Relaxed surfaces of NiSnCu2O4 (C2/m)

Miller indices refer to the conventional cell with roughly a = 11.6 Å, b = 3.2 Å, c = 5.3 Å, beta = 98.1°. A slab's termination, or an adsorbate's site, needn't be the most stable one. Unless it was free, the lattice is the bulk crystal's, which may come from another functional.

A (001) slab (16 Cu, 8 Ni, 32 O and 8 Sn atoms), relaxed in r2SCAN:
64
Lattice="6.3003 0 0 0 11.6434 0 0 0 24.8405" pbc="T T F"
Ni 1.572 5.308 7.547
Ni 0.003 11.13 7.547
O 6.248 4.892 8.244
O 3.23 4.964 8.198
O 1.627 10.714 8.244
O 4.645 10.785 8.198
Cu 6.248 3.106 8.554
Cu 1.627 8.928 8.554
O 0.005 1.258 8.662
Cu 3.212 3.224 8.657
O 1.57 7.079 8.662
Cu 4.663 9.046 8.657
O 3.147 1.436 8.885
O 4.728 7.257 8.885
Sn 1.609 0.441 9.772
Sn 4.691 0.447 9.771
Sn 3.184 6.269 9.771
Sn 6.266 6.263 9.772
O 1.576 5.337 10.778
O 4.726 5.317 10.827
O 3.149 11.139 10.827
O 6.299 11.159 10.778
Cu 1.561 3.507 11.085
Cu 4.741 3.491 11.097
Cu 0.014 9.329 11.085
Cu 3.134 9.312 11.097
O 1.555 1.699 11.383
O 4.744 1.689 11.387
O 0.019 7.521 11.383
O 3.131 7.511 11.387
Ni 0.002 0.83 12.42
Ni 3.146 0.83 12.42
Ni 1.573 6.651 12.42
Ni 4.729 6.651 12.42
O 0.019 5.782 13.457
O 3.131 5.792 13.454
O 1.555 11.604 13.457
O 4.744 11.614 13.454
Cu 3.134 3.99 13.743
Cu 4.741 9.812 13.743
Cu 0.014 3.974 13.756
Cu 1.561 9.796 13.756
O 3.149 2.164 14.013
O 4.726 7.986 14.013
O 6.299 2.144 14.062
O 1.576 7.966 14.062
Sn 1.609 1.218 15.068
Sn 4.691 1.213 15.07
Sn 3.184 7.034 15.07
Sn 6.266 7.04 15.068
O 3.147 0.224 15.955
O 4.728 6.046 15.955
O 0.005 0.402 16.179
Cu 4.663 4.257 16.183
O 1.57 6.224 16.179
Cu 3.212 10.079 16.183
Cu 1.627 4.375 16.286
Cu 6.248 10.197 16.286
O 4.645 2.518 16.642
O 1.627 2.589 16.597
O 3.23 8.339 16.642
O 6.248 8.411 16.597
Ni 0.003 2.173 17.293
Ni 1.572 7.995 17.293

A (60-1) slab (24 Cu, 12 Ni, 48 O and 12 Sn atoms, net moment 1.3 μB), relaxed in r2SCAN with the first 36 atoms held:
96
Lattice="6.3003 0 0 -1.5751 16.1874 0 0 0 25.674" pbc="T T F"
O 0 12.387 10.938
O 3.15 12.387 10.938
Cu 0 6.742 11.129
Cu 3.15 6.742 11.129
O 0 1.096 11.297
O 3.15 1.096 11.297
Ni 1.575 13.588 11.556
Ni 4.725 13.588 11.556
O 1.575 9.893 11.815
O 4.725 9.893 11.815
Cu 1.575 4.247 11.983
Cu 4.725 4.247 11.983
O 0 14.789 12.174
O 3.15 14.789 12.174
Sn 0 11.09 12.506
Sn 3.15 11.09 12.506
O 0 7.391 12.837
O 3.15 7.391 12.837
Cu 0 1.746 13.028
Cu 3.15 1.746 13.028
O 1.575 12.287 13.196
O 4.725 12.287 13.196
Ni 1.575 8.592 13.455
Ni 4.725 8.592 13.455
O 1.575 4.897 13.714
O 4.725 4.897 13.714
Cu 0 15.438 13.882
Cu 3.15 15.438 13.882
O 0 9.792 14.073
O 3.15 9.792 14.073
Sn 0 6.094 14.405
Sn 3.15 6.094 14.405
O 0 2.395 14.736
O 3.15 2.395 14.736
Cu 1.575 12.937 14.927
Cu 4.725 12.937 14.927
Cu 4.901 13.656 7.302
O 4.73 6.494 7.38
O 0.163 12.788 7.356
O 3.117 13.937 7.498
Cu 3.268 15.752 7.848
Cu -0.55 15.917 7.774
O 0.041 3.759 7.996
O 3.115 3.759 7.991
Ni -0.119 7.592 8.137
Ni 3.289 7.607 8.153
Cu 1.193 14.075 8.19
O 1.579 8.36 8.448
O 4.746 8.787 8.413
Sn 4.728 4.866 8.561
Sn 1.579 4.741 8.836
O 4.738 1.105 8.943
O 1.561 1.11 8.971
Cu -0.112 12.265 9.102
Cu 3.319 12.921 9.133
O 0.078 6.068 9.417
O 3.08 6.07 9.416
Ni 3.175 2.344 9.555
Ni -0.022 2.357 9.579
O 1.573 14.898 9.921
O 4.719 14.899 9.987
Cu 1.563 9.033 10.131
Cu 4.76 9.312 10.088
O 4.723 3.603 10.241
O 1.583 3.448 10.352
Sn -0.009 16.09 10.619
Sn 3.162 16.099 10.632
O 4.733 7.329 15.049
O 1.57 7.32 15.07
Ni 1.574 3.562 15.412
Ni 4.724 3.561 15.396
O -0.002 16.08 15.586
O 3.149 16.082 15.56
Cu 3.205 10.319 15.824
Cu -0.063 10.381 15.792
O 0.049 4.826 16.006
O 3.088 4.848 16.019
Sn -0.009 1.131 16.411
Sn 3.156 1.13 16.411
Cu 2.175 8.156 16.663
O 1.659 13.519 16.664
O 4.631 13.521 16.665
Cu 4.651 8.311 16.793
O 1.573 2.252 16.997
O 4.723 2.287 16.973
Ni -0.004 14.791 17.115
Ni 3.147 14.756 17.097
Cu -0.384 5.921 17.429
Cu 3.504 6.015 17.408
O 3.146 10.946 17.519
O -0.027 11.044 17.468
O 1.673 15.769 17.736
O 4.621 15.77 17.737
O 4.751 7.09 18.224
Sn 1.571 12.115 18.287
Sn 4.7 12.13 18.306

A (510) slab (24 Cu, 12 Ni, 48 O and 12 Sn atoms), relaxed in r2SCAN with the first 36 atoms held:
96
Lattice="10.7155 0 0 -4.4307 9.7286 0 0 0 25.0445" pbc="T T F"
O 3.353 4.505 10.473
O 1.138 9.37 10.473
Cu 0.058 3.004 10.856
Cu -2.158 7.869 10.856
O 7.469 1.491 11.22
O 5.253 6.355 11.22
O 3.28 1.503 11.349
Sn 5.374 1.497 11.285
O 1.065 6.368 11.349
Sn 3.159 6.361 11.285
Cu 8.476 4.854 11.713
Cu 6.26 9.719 11.713
O 5.18 3.353 12.096
O 2.964 8.218 12.096
Ni 3.109 3.402 12.213
Ni 0.894 8.266 12.213
O 1.038 3.451 12.331
O -1.177 8.315 12.331
Cu 8.458 1.95 12.713
Cu 6.242 6.814 12.713
Sn 3.059 0.443 13.142
O 5.153 0.437 13.078
Sn 0.844 5.307 13.142
O 2.938 5.301 13.078
O 0.965 0.449 13.207
O -1.251 5.313 13.207
Cu 6.16 3.8 13.571
Cu 3.945 8.664 13.571
O 2.865 2.299 13.954
O 0.649 7.163 13.954
Ni 0.794 2.348 14.071
Ni -1.422 7.212 14.071
O 9.438 2.396 14.189
O 7.223 7.261 14.189
Cu 6.143 0.895 14.571
Cu 3.927 5.76 14.571
Sn -0.687 3.782 7.467
Sn -2.892 8.651 7.472
O 0.235 9.459 7.511
O 2.302 4.819 7.626
O 7.938 3.716 7.706
O 5.732 8.594 7.711
Cu 2.04 9.711 7.695
Cu 4.094 5.037 7.764
Cu 4.59 1.386 8.328
Cu 2.115 6.562 8.309
O 1.231 0.732 8.447
O -1.003 5.576 8.461
O 7.923 0.671 8.589
O 5.657 5.548 8.592
Ni 9.987 0.627 8.659
Ni 7.747 5.483 8.656
Cu 2.182 3.73 9.149
Cu 0.226 8.388 9.05
Sn 7.69 2.569 9.347
O -0.916 2.535 9.356
O -3.13 7.401 9.352
Sn 5.482 7.443 9.354
O 5.549 2.556 9.488
O 3.346 7.446 9.511
Cu 2.249 1.209 9.834
Cu 0.014 6.028 9.857
O 7.44 4.382 10.307
O 5.234 9.257 10.309
Ni 5.412 4.46 10.371
Ni 3.208 9.328 10.385
O 0.678 4.328 14.981
O 7.184 4.253 15.042
O 4.968 9.118 15.042
O -1.538 9.193 14.983
Sn -1.417 4.251 15.101
Sn -3.633 9.116 15.1
Cu 3.997 2.657 15.313
Cu 1.782 7.522 15.313
O 0.624 1.287 15.876
O -1.592 6.151 15.876
Ni 9.2 1.237 16.003
Ni 6.985 6.102 16.002
O 7.141 1.183 16.068
O 4.926 6.047 16.068
Cu 4.011 0.529 16.315
Cu 1.796 5.393 16.315
Cu 1.76 2.529 16.729
Cu -0.456 7.393 16.728
Sn 6.951 3.11 16.784
O 8.977 3.107 16.786
Sn 4.736 7.974 16.784
O 6.762 7.971 16.786
O 4.949 2.639 16.865
O 2.734 7.504 16.865
O 2.612 4.06 17.301
Ni 4.482 4.492 17.301
O 0.397 8.925 17.3
Ni 2.267 9.356 17.301
O 6.403 4.764 17.696
O 4.188 9.628 17.695

A (11-2) slab (24 Cu, 12 Ni, 48 O and 12 Sn atoms), relaxed in r2SCAN with the first 36 atoms held:
96
Lattice="8.6676 0 0 -3.6792 10.9821 0 0 0 26.074" pbc="T T F"
O -0.907 2.757 10.796
O 1.587 8.248 10.796
Sn 5.744 3.147 11.209
Sn -0.43 8.638 11.209
O 3.727 3.538 11.623
O -2.446 9.029 11.623
Cu 2.504 2.155 11.734
Cu 4.998 7.646 11.734
O 1.292 0.792 11.839
O 3.786 6.283 11.839
Ni 7.972 1.244 12.226
Ni 1.798 6.735 12.226
O 5.984 1.695 12.614
O -0.189 7.186 12.614
Cu 4.772 0.332 12.719
Cu -1.402 5.823 12.719
O 6.043 4.441 12.83
O -0.13 9.932 12.83
Sn 4.026 4.831 13.244
Sn -2.147 10.322 13.244
O 2.01 5.221 13.657
O 4.504 10.712 13.657
Cu 0.787 3.839 13.769
Cu 3.281 9.33 13.769
O -0.426 2.476 13.873
O 2.069 7.967 13.873
Ni 6.254 2.927 14.261
Ni 0.081 8.418 14.261
O 4.267 3.378 14.649
O -1.907 8.869 14.649
Cu 3.054 2.015 14.753
Cu 5.549 7.506 14.753
O 1.831 0.633 14.865
O 4.326 6.124 14.865
Sn -0.185 1.023 15.278
Sn 2.309 6.515 15.278
Sn 2.97 5.241 7.009
Sn -3.204 10.732 7.009
O 7.196 0.078 7.631
O 1.022 5.569 7.631
O 7.078 3.051 7.877
Cu -0.278 4.31 7.888
O 0.905 8.542 7.877
Cu 2.217 9.802 7.888
Ni 5.26 3.428 8.314
Ni -0.913 8.92 8.314
O 3.336 3.791 8.478
O -2.838 9.282 8.478
O 0.817 1.098 8.689
Cu 2.076 2.46 8.708
O 3.311 6.589 8.689
Cu 4.57 7.951 8.708
Sn 7.467 1.477 9.1
Sn 1.294 6.968 9.1
O 5.42 1.872 9.586
O -0.753 7.363 9.586
Cu 4.203 0.508 9.769
Cu -1.971 5.999 9.769
O 5.468 4.656 9.855
O -0.705 10.147 9.855
Ni 3.484 5.079 10.179
Ni -2.689 10.57 10.179
O 7.692 0.041 10.564
O 1.518 5.532 10.564
Cu 0.306 4.157 10.664
Cu 2.801 9.648 10.664
O 6.492 1.407 15.699
O 0.319 6.898 15.699
Cu 5.283 0.014 15.899
O 6.563 4.14 15.902
Cu -0.89 5.505 15.899
O 0.39 9.631 15.902
Ni 4.597 4.548 16.371
Ni -1.576 10.039 16.371
O 2.586 4.985 16.617
O 5.08 10.476 16.617
Cu 1.33 3.688 16.727
Cu 3.824 9.179 16.727
O 0.153 2.304 16.844
O 2.647 7.795 16.844
Sn 6.744 2.741 17.478
Sn 0.571 8.232 17.478
Cu 3.497 1.679 17.574
O 4.742 2.955 17.564
Cu 5.991 7.17 17.574
O -1.432 8.446 17.564
O 2.225 0.477 17.711
O 4.719 5.968 17.711
Ni 0.424 0.771 18.118
Ni 2.918 6.262 18.118
Cu -0.11 5.24 18.398
Cu 2.384 10.731 18.398
O 7.268 1.079 18.561
O 1.094 6.571 18.561
O -1.311 4.047 18.786
O 1.183 9.538 18.786

A (20-3) slab (24 Cu, 12 Ni, 48 O and 12 Sn atoms, net moment 0.7 μB), relaxed in r2SCAN:
96
Lattice="6.3003 0 0 1.5751 17.4532 0 0 0 24.8476" pbc="T T F"
O 1.587 7.122 7.245
O 4.713 7.123 7.246
Ni 6.3 11.354 7.367
Cu 1.645 8.918 7.699
Cu 4.655 8.919 7.699
O 1.622 10.723 7.905
O 4.678 10.724 7.905
Sn 3.15 6.021 8.016
Sn 6.3 6.072 8.031
O 1.571 1.139 8.361
O 4.728 1.128 8.365
Cu 1.554 2.9 8.575
Cu 4.746 2.893 8.58
O 1.559 4.761 8.594
O 4.741 4.757 8.589
Ni 3.149 0.191 8.976
Ni 6.301 0.186 8.978
O 6.301 12.7 8.971
O 3.15 12.799 9.247
Cu 6.302 14.526 9.405
Cu 3.149 14.591 9.561
O 6.302 16.348 9.642
O 3.149 16.407 9.651
Sn 1.61 11.572 9.773
Sn 4.69 11.572 9.773
O 3.15 6.699 9.914
O 6.3 6.727 9.933
Cu 3.15 8.514 10.189
Cu 6.3 8.547 10.203
O 3.15 10.335 10.483
O 6.3 10.378 10.451
Ni 1.572 5.558 10.635
Ni 4.728 5.559 10.635
O 3.16 0.792 10.937
O 6.291 0.797 10.94
Cu 3.167 2.634 11.089
Cu 6.284 2.642 11.1
O 3.151 4.444 11.344
O 6.299 4.455 11.356
Sn 6.301 17.028 11.568
Sn 3.15 17.06 11.582
O 1.559 12.233 11.705
O 4.742 12.234 11.705
Cu 1.574 14.032 11.985
Cu 4.727 14.033 11.985
O 1.581 15.854 12.283
O 4.72 15.855 12.283
Ni 3.15 11.098 12.424
Ni 6.3 11.098 12.424
O 1.58 6.34 12.565
O 4.72 6.341 12.565
Cu 1.573 8.162 12.862
Cu 4.727 8.163 12.863
O 1.559 9.962 13.143
O 4.742 9.962 13.143
Sn 3.15 5.136 13.265
Sn 6.3 5.168 13.279
O 1.574 0.298 13.504
O 4.726 0.287 13.491
Cu 4.741 2.101 13.748
Cu 1.558 2.108 13.759
O 1.565 3.95 13.91
O 4.735 3.946 13.908
Ni 1.573 16.636 14.213
Ni 4.728 16.638 14.212
O 6.3 11.817 14.397
O 3.15 11.86 14.365
Cu 6.301 13.649 14.645
Cu 3.15 13.682 14.658
O 3.15 15.497 14.934
O 6.301 15.468 14.915
Sn 1.61 10.623 15.075
Sn 4.69 10.624 15.075
O 3.151 5.788 15.197
O 6.299 5.848 15.205
Cu 3.151 7.604 15.287
Cu 6.299 7.669 15.443
O 3.15 9.397 15.601
Ni 1.576 4.551 15.872
Ni 4.725 4.556 15.869
O 6.3 9.496 15.876
Cu 3.171 1.842 16.273
Cu 6.28 1.85 16.267
O 4.741 17.434 16.254
O 7.86 17.438 16.258
O 3.154 3.603 16.486
O 6.297 3.614 16.483
Sn 6.301 16.124 16.817
Sn 3.15 16.174 16.832
O 1.623 11.471 16.943
O 4.678 11.472 16.943
Cu 1.645 13.276 17.148
Cu 4.655 13.277 17.149
Ni 6.3 10.842 17.48
O 1.588 15.072 17.602
O 4.713 15.073 17.603

A (510) slab (24 Cu, 12 Ni, 48 O and 12 Sn atoms), relaxed in r2SCAN:
96
Lattice="10.7155 0 0 -4.4307 9.7286 0 0 0 25.6622" pbc="T T F"
O 3.681 4.975 7.428
O 7.421 5.677 7.413
Ni 5.617 5.247 7.689
O 7.387 1.697 8.015
O 3.577 1.646 8.164
Cu -2.496 7.232 8.151
Cu -0.615 3.245 8.33
O 1.086 6.452 8.377
Sn 3.148 6.613 8.379
O 5.153 7.129 8.35
Sn 5.543 1.776 8.542
Cu 8.387 4.947 8.761
Cu 6.059 8.816 8.893
Ni 3.167 3.58 8.995
O 5.234 3.704 9.027
O -1.283 8.305 9.124
O 2.714 8.437 9.077
O 1.049 3.51 9.16
Ni 0.781 8.201 9.275
Cu 8.33 2.115 9.519
Sn 2.942 0.478 9.806
O 0.844 0.348 9.938
Cu 6.145 6.684 9.898
O 5.071 0.386 9.984
Sn 0.887 5.332 10.072
O 2.971 5.364 10.089
O -1.203 5.295 10.215
Cu 6.187 4.109 10.521
Cu 3.82 8.798 10.484
O 2.829 2.304 10.733
Ni 0.774 2.355 10.865
O 9.386 2.435 11.004
Ni -1.422 7.228 11.028
O 0.607 7.172 10.992
O 7.273 7.196 11.258
Cu 6.037 0.791 11.497
Cu 3.985 5.711 11.589
O -1.613 9.183 11.715
O 0.69 4.227 11.884
Sn -3.688 9.125 11.865
O 4.928 9.06 11.944
Sn -1.401 4.253 11.968
O 7.2 4.334 12.028
Cu 3.773 2.734 12.272
Cu 1.594 7.579 12.485
O 0.509 1.272 12.596
Ni 9.131 1.263 12.694
O -1.603 6.111 12.794
O 7.066 1.332 12.88
Ni 7.047 6.179 12.98
O 4.954 6.171 13.078
Cu -0.563 9.593 13.189
Cu 1.69 4.709 13.402
O 8.978 3.108 13.646
Sn 6.864 3.189 13.706
O 6.82 8.111 13.73
O 4.773 3.215 13.79
Sn 4.72 8.046 13.809
O 2.646 7.988 13.959
Cu 1.477 1.731 14.085
Cu -0.573 6.652 14.176
O 8.906 0.246 14.416
Ni 6.885 0.215 14.647
O 4.856 0.271 14.682
O 6.793 5.008 14.67
Ni 4.689 5.088 14.809
O 2.634 5.139 14.942
Cu -0.724 3.333 15.153
Cu -2.789 8.374 15.19
O 6.665 2.147 15.459
O 2.492 2.079 15.586
Sn 4.576 2.111 15.602
O 0.392 7.057 15.69
O 4.619 7.095 15.736
Cu 10.033 0.759 15.776
Sn 2.521 6.965 15.869
Cu 7.848 5.326 16.156
Ni 0.251 8.97 16.399
O 4.413 3.933 16.514
O 0.229 3.739 16.647
O -1.682 8.734 16.596
O 2.315 8.866 16.55
Ni 2.296 3.863 16.68
Cu 5.689 8.356 16.782
Cu 7.79 2.497 16.913
Sn -0.08 5.667 17.132
O 0.31 0.313 17.324
Sn 2.315 0.829 17.295
O 4.376 0.991 17.297
Cu 6.077 4.198 17.346
Cu 7.958 0.211 17.522
O 1.886 5.797 17.511
O -1.924 5.744 17.659
Ni -0.154 2.196 17.985
O 1.782 2.468 18.246
O 8.757 1.766 18.26
